Relaxed structures from a DFT study of interstitial Li at the threading edge (a-type) dislocation in GaN (P63mc)

They can include metastable forms and reference structures, such as a clean host or a free molecule. Learned potentials proposed many of the starting structures, and made any amorphous part.

The defect in the dipole's cell (Ga340LiN340, charge +3), relaxed in r2SCAN:
681
Lattice="27.1054 0 -0.0001 1.511 27.6512 -0.0001 0 0 10.3674" pbc="T T T"
Ga 2.559 1.938 -0.001
Ga 9.422 1.95 -0.001
Ga 5.995 2.105 0.003
Ga 0.708 4.494 -0.001
Ga 11.263 4.529 -0.001
Ga 4.144 4.696 0.019
Ga 7.84 4.716 0.019
Ga 27.196 10.039 0.002
Ga 11.898 10.13 0.001
Ga 2.995 10.412 0.002
Ga 8.992 10.458 0.003
Ga 5.991 10.659 0.021
Ga 4.448 13.299 0.006
Ga 7.521 13.321 0.006
Ga 18.028 15.391 0
Ga 24.042 15.439 0.001
Ga 2.899 15.985 0
Ga 9.049 16.028 0
Ga 5.972 16.073 0.001
Ga 19.582 18.06 0.018
Ga 22.476 18.087 0.018
Ga 1.3 18.691 -0.001
Ga 4.391 18.806 -0.001
Ga 23.583 21.153 0
Ga 15.406 21.319 0.01
Ga 26.665 21.371 0.01
Ga 2.717 21.507 -0.001
Ga 21.034 23.716 0.022
Ga 17.489 23.916 0.006
Ga 24.585 23.94 0.007
Ga 14.111 24.103 0
Ga 27.982 24.13 0
Ga 19.338 26.489 -0.001
Ga 22.726 26.493 0
Ga 15.929 26.669 0
Ga 26.151 26.676 0
Ga 2.454 26.857 0
Ga 12.543 26.851 -0.001
Ga 5.837 26.998 -0.001
Ga 9.174 26.996 -0.001
Ga 4.617 7.896 0.101
Ga 7.383 7.923 0.103
Li 21.022 20.78 0.087
N 19.523 7.004 1.948
N 22.736 7.026 1.949
N 16.318 7.069 1.949
N 2.115 7.361 1.945
N 9.868 7.415 1.945
N 5.212 7.797 1.926
N 6.782 7.81 1.927
N 17.975 9.809 1.94
N 21.079 9.774 1.939
N 14.9 9.947 1.942
N 24.175 9.852 1.94
N 27.219 10.047 1.943
N 11.87 10.14 1.944
N 3.041 10.376 1.927
N 8.939 10.421 1.927
N 5.989 10.658 1.927
N 19.525 12.554 1.931
N 22.575 12.575 1.931
N 16.5 12.697 1.936
N 25.586 12.768 1.936
N 13.506 12.911 1.94
N 1.437 13.066 1.936
N 10.533 13.136 1.936
N 4.438 13.299 1.935
N 7.527 13.32 1.935
N 21.037 15.284 1.913
N 18.042 15.42 1.932
N 24.027 15.465 1.932
N 15.079 15.679 1.939
N 26.977 15.781 1.937
N 12.086 15.879 1.939
N 2.887 15.994 1.938
N 9.058 16.036 1.938
N 5.971 16.074 1.939
N 19.571 18.092 1.927
N 22.488 18.112 1.926
N 16.682 18.436 1.933
N 25.373 18.497 1.932
N 13.674 18.623 1.941
N 1.295 18.7 1.94
N 4.388 18.808 1.942
N 7.51 18.827 1.942
N 10.618 18.762 1.942
N 18.533 21.147 1.942
N 23.519 21.172 1.943
N 9.106 21.547 1.95
N 5.906 21.562 1.95
N 19.52 1.525 1.961
N 16.192 1.583 1.962
N 22.856 1.571 1.962
N 12.815 1.748 1.963
N 26.252 1.728 1.963
N 2.563 1.914 1.966
N 9.419 1.929 1.966
N 5.995 2.092 1.978
N 17.881 4.274 1.956
N 21.164 4.26 1.955
N 24.473 4.333 1.958
N 14.584 4.369 1.958
N 0.734 4.496 1.966
N 11.237 4.536 1.967
N 4.173 4.705 1.984
N 7.811 4.726 1.985
N 25.964 7.141 1.951
N 13.109 7.209 1.952
N 15.447 21.308 1.961
N 26.623 21.354 1.96
N 2.703 21.496 1.951
N 12.29 21.458 1.951
N 21.032 23.619 1.984
N 17.492 23.887 1.968
N 24.579 23.905 1.967
N 14.118 24.074 1.959
N 27.975 24.095 1.959
N 4.208 24.236 1.957
N 10.799 24.222 1.957
N 7.507 24.28 1.957
N 19.349 26.451 1.97
N 22.715 26.451 1.97
N 15.934 26.639 1.964
N 26.147 26.639 1.964
N 2.45 26.823 1.962
N 12.547 26.823 1.962
N 5.834 26.977 1.965
N 9.178 26.977 1.965
Ga 19.888 19.925 2.457
Ga 22.168 19.945 2.457
Ga 17.85 0.668 2.589
Ga 21.191 0.667 2.589
Ga 14.472 0.826 2.592
Ga 24.584 0.824 2.592
Ga 0.886 1.001 2.595
Ga 11.086 1.004 2.594
Ga 4.307 1.169 2.595
Ga 7.681 1.17 2.595
Ga 16.22 3.432 2.589
Ga 19.519 3.374 2.588
Ga 22.826 3.417 2.589
Ga 12.888 3.582 2.593
Ga 26.177 3.559 2.594
Ga 2.471 3.735 2.606
Ga 9.509 3.754 2.605
Ga 5.995 3.95 2.618
Ga 17.908 6.117 2.587
Ga 21.133 6.101 2.587
Ga 14.689 6.21 2.589
Ga 24.369 6.17 2.589
Ga 0.517 6.321 2.597
Ga 11.459 6.367 2.596
Ga 3.777 6.486 2.626
Ga 8.214 6.509 2.626
Ga 19.519 8.842 2.588
Ga 16.402 8.91 2.59
Ga 22.648 8.863 2.589
Ga 25.754 8.976 2.594
Ga 13.326 9.053 2.594
Ga 1.695 9.189 2.607
Ga 10.298 9.251 2.606
Ga 4.603 9.597 2.637
Ga 7.389 9.617 2.638
Ga 17.978 11.641 2.588
Ga 21.057 11.601 2.587
Ga 24.131 11.684 2.589
Ga 14.944 11.792 2.59
Ga 27.151 11.895 2.593
Ga 11.949 11.999 2.592
Ga 3.004 12.216 2.6
Ga 8.979 12.261 2.6
Ga 5.989 12.438 2.61
Ga 19.51 14.368 2.584
Ga 22.576 14.389 2.584
Ga 16.492 14.529 2.587
Ga 25.588 14.601 2.588
Ga 13.521 14.763 2.587
Ga 1.44 14.905 2.59
Ga 10.53 14.977 2.591
Ga 4.448 15.114 2.596
Ga 7.509 15.136 2.596
Ga 21.036 17.071 2.573
Ga 18.04 17.238 2.584
Ga 24.03 17.283 2.584
Ga 15.116 17.527 2.584
Ga 26.95 17.62 2.586
Ga 12.105 17.72 2.588
Ga 2.87 17.821 2.591
Ga 5.956 17.901 2.591
Ga 9.05 17.864 2.59
Ga 16.93 20.256 2.6
Ga 25.133 20.311 2.601
Ga 1.154 20.524 2.592
Ga 13.82 20.454 2.59
Ga 4.324 20.637 2.589
Ga 10.675 20.593 2.588
Ga 7.504 20.658 2.588
Ga 19.128 22.912 2.586
Ga 22.937 22.934 2.587
Ga 15.736 23.129 2.585
Ga 26.343 23.169 2.586
Ga 2.578 23.323 2.587
Ga 12.418 23.288 2.586
Ga 5.87 23.393 2.587
Ga 9.14 23.38 2.587
Ga 21.031 25.539 2.592
Ga 17.591 25.721 2.593
Ga 24.48 25.735 2.593
Ga 14.197 25.904 2.591
Ga 27.894 25.922 2.591
Ga 4.172 26.07 2.59
Ga 7.506 26.117 2.59
Ga 10.833 26.058 2.59
N 16.216 3.45 4.55
N 19.519 3.39 4.549
N 22.829 3.438 4.55
N 17.91 6.122 4.54
N 21.129 6.109 4.54
N 14.705 6.213 4.541
N 24.352 6.178 4.541
N 0.457 6.324 4.543
N 11.523 6.365 4.544
N 3.571 6.493 4.537
N 8.426 6.515 4.537
N 19.516 8.837 4.532
N 16.4 8.9 4.533
N 22.646 8.858 4.532
N 13.335 9.037 4.535
N 25.747 8.965 4.533
N 1.671 9.164 4.539
N 10.325 9.22 4.54
N 4.544 9.54 4.526
N 7.451 9.559 4.527
N 17.967 11.625 4.527
N 21.057 11.589 4.526
N 24.144 11.668 4.527
N 14.934 11.776 4.531
N 27.164 11.876 4.533
N 11.937 11.973 4.535
N 3.008 12.192 4.529
N 8.976 12.235 4.53
N 5.99 12.379 4.524
N 19.501 14.343 4.517
N 22.589 14.365 4.517
N 16.488 14.52 4.526
N 25.596 14.592 4.527
N 13.512 14.742 4.532
N 1.449 14.888 4.529
N 10.519 14.957 4.531
N 4.455 15.087 4.528
N 7.5 15.108 4.529
N 21.04 17.006 4.492
N 18.077 17.242 4.517
N 23.997 17.288 4.518
N 15.14 17.515 4.533
N 26.928 17.611 4.532
N 12.113 17.706 4.535
N 2.862 17.808 4.533
N 9.046 17.85 4.534
N 5.951 17.888 4.534
N 20.242 19.86 4.494
N 21.818 19.874 4.494
N 13.884 20.45 4.546
N 28.198 20.523 4.545
N 4.304 20.638 4.542
N 10.693 20.591 4.542
N 7.502 20.658 4.541
N 2.564 23.338 4.549
N 12.43 23.299 4.549
N 5.866 23.408 4.547
N 9.142 23.393 4.547
N 17.845 0.69 4.556
N 21.196 0.691 4.556
N 14.469 0.85 4.555
N 24.586 0.853 4.554
N 0.891 1.038 4.557
N 11.081 1.035 4.557
N 4.314 1.212 4.564
N 7.674 1.211 4.564
N 12.885 3.603 4.553
N 26.179 3.586 4.552
N 2.475 3.77 4.566
N 9.506 3.784 4.566
N 5.995 4.029 4.587
N 17.114 20.249 4.555
N 24.954 20.306 4.555
N 19.2 22.932 4.559
N 22.867 22.955 4.559
N 15.77 23.137 4.552
N 26.31 23.181 4.552
N 21.031 25.568 4.568
N 17.599 25.736 4.561
N 24.472 25.754 4.56
N 14.201 25.926 4.555
N 27.89 25.949 4.554
N 4.174 26.1 4.555
N 7.505 26.142 4.554
N 10.83 26.085 4.555
Ga 4.881 7.718 5.104
Ga 7.114 7.737 5.105
Ga 19.646 18.096 5.137
Ga 22.415 18.117 5.139
Ga 19.52 1.548 5.18
Ga 16.19 1.608 5.18
Ga 22.858 1.599 5.181
Ga 12.82 1.766 5.183
Ga 26.246 1.752 5.183
Ga 2.556 1.93 5.186
Ga 9.426 1.942 5.186
Ga 5.995 2.109 5.186
Ga 17.882 4.287 5.178
Ga 21.16 4.275 5.178
Ga 24.46 4.348 5.178
Ga 14.595 4.38 5.178
Ga 0.706 4.501 5.179
Ga 11.266 4.537 5.179
Ga 4.124 4.716 5.194
Ga 7.863 4.735 5.194
Ga 19.521 7.008 5.177
Ga 22.717 7.03 5.177
Ga 16.335 7.07 5.176
Ga 25.905 7.142 5.177
Ga 13.171 7.206 5.176
Ga 1.941 7.35 5.192
Ga 10.046 7.4 5.191
Ga 17.974 9.801 5.178
Ga 21.073 9.766 5.178
Ga 24.162 9.846 5.181
Ga 14.913 9.94 5.179
Ga 27.189 10.044 5.184
Ga 11.902 10.132 5.183
Ga 3.002 10.385 5.19
Ga 8.982 10.429 5.189
Ga 5.99 10.598 5.186
Ga 19.518 12.535 5.178
Ga 22.579 12.557 5.179
Ga 16.496 12.686 5.178
Ga 25.587 12.761 5.18
Ga 13.504 12.896 5.18
Ga 1.44 13.064 5.182
Ga 10.533 13.132 5.183
Ga 4.448 13.283 5.187
Ga 7.519 13.304 5.188
Ga 21.038 15.246 5.179
Ga 18.05 15.412 5.172
Ga 24.02 15.459 5.172
Ga 15.076 15.661 5.178
Ga 26.982 15.77 5.18
Ga 12.08 15.866 5.181
Ga 2.895 15.983 5.183
Ga 9.049 16.025 5.184
Ga 5.97 16.068 5.184
Ga 16.722 18.412 5.184
Ga 25.337 18.477 5.186
Ga 13.692 18.606 5.182
Ga 1.278 18.689 5.183
Ga 4.382 18.804 5.183
Ga 7.508 18.824 5.183
Ga 10.621 18.753 5.183
Ga 18.845 21.106 5.159
Ga 23.214 21.132 5.159
Ga 15.548 21.297 5.164
Ga 26.527 21.348 5.165
Ga 2.672 21.499 5.179
Ga 9.113 21.55 5.18
Ga 12.322 21.456 5.178
Ga 5.898 21.566 5.18
Ga 21.031 23.692 5.188
Ga 17.515 23.893 5.186
Ga 24.557 23.915 5.187
Ga 14.13 24.085 5.181
Ga 27.962 24.111 5.182
Ga 10.802 24.234 5.181
Ga 4.205 24.251 5.181
Ga 7.507 24.291 5.181
Ga 19.343 26.487 5.181
Ga 22.721 26.49 5.182
Ga 15.936 26.661 5.184
Ga 26.144 26.667 5.184
Ga 2.448 26.847 5.183
Ga 12.549 26.842 5.183
Ga 5.837 26.994 5.183
Ga 9.175 26.992 5.183
N 19.52 1.523 7.145
N 16.193 1.582 7.146
N 22.856 1.569 7.146
N 12.817 1.745 7.147
N 26.251 1.726 7.147
N 17.881 4.273 7.139
N 21.164 4.259 7.139
N 24.472 4.331 7.142
N 14.585 4.367 7.142
N 0.733 4.492 7.147
N 11.238 4.533 7.148
N 19.523 7.003 7.132
N 22.735 7.025 7.133
N 16.319 7.069 7.133
N 25.961 7.139 7.137
N 13.113 7.208 7.137
N 17.975 9.808 7.124
N 21.078 9.772 7.123
N 14.902 9.948 7.126
N 24.174 9.851 7.124
N 27.216 10.048 7.128
N 11.872 10.14 7.13
N 3.038 10.379 7.122
N 8.941 10.422 7.121
N 5.988 10.661 7.103
N 19.525 12.55 7.114
N 22.575 12.572 7.114
N 16.502 12.698 7.118
N 25.583 12.77 7.119
N 13.508 12.912 7.124
N 1.435 13.068 7.121
N 10.534 13.138 7.121
N 4.437 13.302 7.117
N 7.527 13.323 7.117
N 21.037 15.274 7.103
N 18.051 15.418 7.105
N 24.017 15.465 7.105
N 15.085 15.682 7.122
N 26.97 15.784 7.121
N 12.089 15.881 7.122
N 2.884 15.996 7.121
N 9.059 16.037 7.121
N 5.97 16.076 7.122
N 19.605 18.083 7.065
N 22.449 18.11 7.068
N 16.703 18.435 7.126
N 25.351 18.496 7.126
N 13.683 18.624 7.124
N 1.285 18.701 7.123
N 4.385 18.808 7.125
N 7.511 18.828 7.126
N 10.621 18.763 7.125
N 18.666 21.129 7.095
N 23.395 21.155 7.094
N 15.46 21.32 7.11
N 26.612 21.365 7.11
N 2.698 21.497 7.127
N 9.108 21.548 7.13
N 12.296 21.459 7.127
N 5.905 21.562 7.13
N 14.121 24.072 7.142
N 27.972 24.093 7.141
N 4.207 24.235 7.14
N 10.8 24.222 7.14
N 7.507 24.28 7.14
N 15.938 26.632 7.148
N 26.143 26.633 7.147
N 2.45 26.824 7.145
N 12.548 26.823 7.146
N 5.834 26.977 7.148
N 9.178 26.977 7.149
N 2.564 1.917 7.153
N 9.418 1.933 7.154
N 5.995 2.093 7.162
N 4.173 4.713 7.166
N 7.813 4.733 7.167
N 2.109 7.356 7.153
N 9.874 7.408 7.154
N 5.214 7.802 7.153
N 6.776 7.815 7.154
N 21.032 23.618 7.175
N 17.508 23.866 7.154
N 24.564 23.884 7.154
N 19.35 26.449 7.153
N 22.715 26.45 7.153
Ga 17.85 0.666 7.772
Ga 21.191 0.666 7.772
Ga 14.474 0.823 7.774
Ga 24.583 0.821 7.774
Ga 0.888 1.004 7.777
Ga 11.085 1.006 7.776
Ga 4.307 1.171 7.776
Ga 7.681 1.172 7.776
Ga 16.22 3.431 7.772
Ga 19.519 3.373 7.772
Ga 22.826 3.416 7.772
Ga 12.887 3.582 7.774
Ga 26.178 3.559 7.775
Ga 2.479 3.748 7.781
Ga 9.502 3.766 7.781
Ga 5.995 3.956 7.784
Ga 17.908 6.116 7.771
Ga 21.133 6.1 7.771
Ga 14.688 6.209 7.771
Ga 24.369 6.169 7.771
Ga 0.523 6.321 7.764
Ga 11.454 6.367 7.763
Ga 3.832 6.527 7.766
Ga 8.159 6.55 7.766
Ga 19.519 8.841 7.772
Ga 16.402 8.909 7.773
Ga 22.648 8.861 7.773
Ga 25.755 8.975 7.775
Ga 13.326 9.052 7.774
Ga 1.696 9.184 7.778
Ga 10.297 9.245 7.777
Ga 4.61 9.558 7.753
Ga 7.381 9.577 7.752
Ga 17.977 11.638 7.772
Ga 21.057 11.597 7.772
Ga 24.132 11.681 7.774
Ga 14.945 11.793 7.772
Ga 27.151 11.895 7.774
Ga 11.949 11.998 7.773
Ga 3.006 12.214 7.773
Ga 8.976 12.258 7.772
Ga 5.988 12.432 7.777
Ga 19.508 14.356 7.774
Ga 22.577 14.379 7.774
Ga 16.493 14.527 7.77
Ga 25.585 14.6 7.771
Ga 13.523 14.763 7.771
Ga 1.438 14.906 7.773
Ga 10.531 14.977 7.773
Ga 4.446 15.116 7.777
Ga 7.509 15.137 7.776
Ga 21.035 17.041 7.777
Ga 18.04 17.212 7.774
Ga 24.027 17.259 7.776
Ga 15.118 17.526 7.775
Ga 26.946 17.62 7.776
Ga 12.109 17.721 7.772
Ga 2.866 17.822 7.774
Ga 5.955 17.902 7.773
Ga 9.051 17.865 7.773
Ga 16.893 20.269 7.763
Ga 25.168 20.327 7.763
Ga 1.153 20.528 7.766
Ga 13.82 20.459 7.764
Ga 4.323 20.638 7.768
Ga 10.676 20.595 7.767
Ga 7.505 20.659 7.769
Ga 19.153 22.913 7.794
Ga 22.913 22.936 7.792
Ga 15.737 23.134 7.772
Ga 26.344 23.175 7.773
Ga 2.578 23.323 7.77
Ga 12.418 23.288 7.769
Ga 5.87 23.393 7.77
Ga 9.14 23.38 7.77
Ga 21.031 25.539 7.768
Ga 17.595 25.712 7.77
Ga 24.477 25.727 7.771
Ga 14.197 25.904 7.772
Ga 27.895 25.922 7.773
Ga 4.172 26.07 7.772
Ga 7.506 26.117 7.773
Ga 10.833 26.059 7.772
Ga 19.592 19.741 7.903
Ga 22.468 19.769 7.904
N 17.845 0.69 9.74
N 21.195 0.692 9.74
N 14.467 0.856 9.737
N 24.589 0.859 9.737
N 0.895 1.048 9.74
N 11.076 1.045 9.74
N 4.315 1.216 9.747
N 7.673 1.215 9.747
N 19.519 3.39 9.733
N 22.829 3.44 9.733
N 16.215 3.451 9.733
N 12.882 3.606 9.736
N 26.182 3.589 9.736
N 2.487 3.788 9.748
N 9.493 3.803 9.749
N 17.909 6.122 9.724
N 21.13 6.109 9.724
N 14.701 6.212 9.724
N 24.356 6.178 9.724
N 0.467 6.314 9.719
N 11.512 6.354 9.719
N 3.688 6.506 9.722
N 8.301 6.529 9.723
N 19.516 8.837 9.716
N 16.398 8.899 9.717
N 22.649 8.857 9.716
N 13.325 9.033 9.718
N 25.755 8.962 9.717
N 1.695 9.162 9.721
N 10.304 9.221 9.722
N 4.588 9.563 9.693
N 7.412 9.589 9.693
N 17.967 11.625 9.711
N 21.058 11.59 9.71
N 24.146 11.667 9.712
N 14.926 11.767 9.713
N 27.175 11.867 9.715
N 11.929 11.968 9.718
N 3.02 12.195 9.706
N 8.967 12.242 9.707
N 5.99 12.403 9.7
N 19.5 14.349 9.703
N 22.59 14.371 9.703
N 16.473 14.501 9.707
N 25.612 14.573 9.708
N 13.502 14.734 9.715
N 1.459 14.881 9.711
N 10.514 14.954 9.713
N 4.457 15.093 9.71
N 7.501 15.115 9.71
N 21.038 17.051 9.687
N 18.027 17.197 9.697
N 24.045 17.243 9.698
N 15.105 17.501 9.715
N 26.962 17.598 9.714
N 12.095 17.701 9.717
N 2.877 17.806 9.715
N 9.042 17.85 9.716
N 5.955 17.889 9.716
N 19.634 19.81 9.705
N 22.431 19.838 9.706
N 16.848 20.263 9.708
N 25.217 20.323 9.707
N 1.177 20.526 9.719
N 13.797 20.452 9.72
N 4.329 20.639 9.721
N 10.665 20.592 9.722
N 7.502 20.659 9.722
N 15.739 23.148 9.741
N 26.343 23.194 9.74
N 2.578 23.346 9.733
N 12.416 23.306 9.733
N 5.869 23.412 9.731
N 9.138 23.397 9.731
N 21.032 25.566 9.747
N 17.592 25.746 9.738
N 24.48 25.766 9.738
N 14.192 25.939 9.737
N 27.898 25.963 9.736
N 4.177 26.107 9.737
N 7.505 26.147 9.737
N 10.826 26.091 9.738
N 5.994 4.03 9.765
N 19.158 22.906 9.762
N 22.913 22.935 9.761
Ga 19.52 1.548 10.364
Ga 16.189 1.609 10.364
Ga 22.858 1.6 10.364
Ga 12.819 1.769 10.366
Ga 26.248 1.755 10.366
Ga 17.882 4.287 10.362
Ga 21.16 4.276 10.362
Ga 24.461 4.348 10.362
Ga 14.595 4.379 10.362
Ga 19.521 7.008 10.36
Ga 22.718 7.03 10.361
Ga 16.334 7.07 10.36
Ga 25.906 7.141 10.362
Ga 13.169 7.204 10.361
Ga 1.916 7.343 10.364
Ga 10.075 7.396 10.364
Ga 17.973 9.8 10.362
Ga 21.074 9.767 10.363
Ga 24.166 9.844 10.365
Ga 14.908 9.934 10.363
Ga 19.519 12.538 10.364
Ga 22.579 12.56 10.365
Ga 16.488 12.675 10.363
Ga 25.596 12.75 10.365
Ga 13.499 12.89 10.363
Ga 1.443 13.063 10.365
Ga 10.532 13.134 10.366
Ga 21.038 15.265 10.362
Ga 15.065 15.653 10.362
Ga 26.991 15.762 10.363
Ga 12.075 15.864 10.365
Ga 16.681 18.406 10.358
Ga 25.375 18.473 10.358
Ga 13.668 18.606 10.366
Ga 7.508 18.826 10.366
Ga 10.611 18.754 10.366
Ga 18.473 21.118 10.365
Ga 12.275 21.463 10.366
Ga 5.908 21.57 10.365
Ga 9.101 21.554 10.365
Ga 10.794 24.241 10.365
Ga 4.212 24.259 10.365
Ga 7.507 24.296 10.365
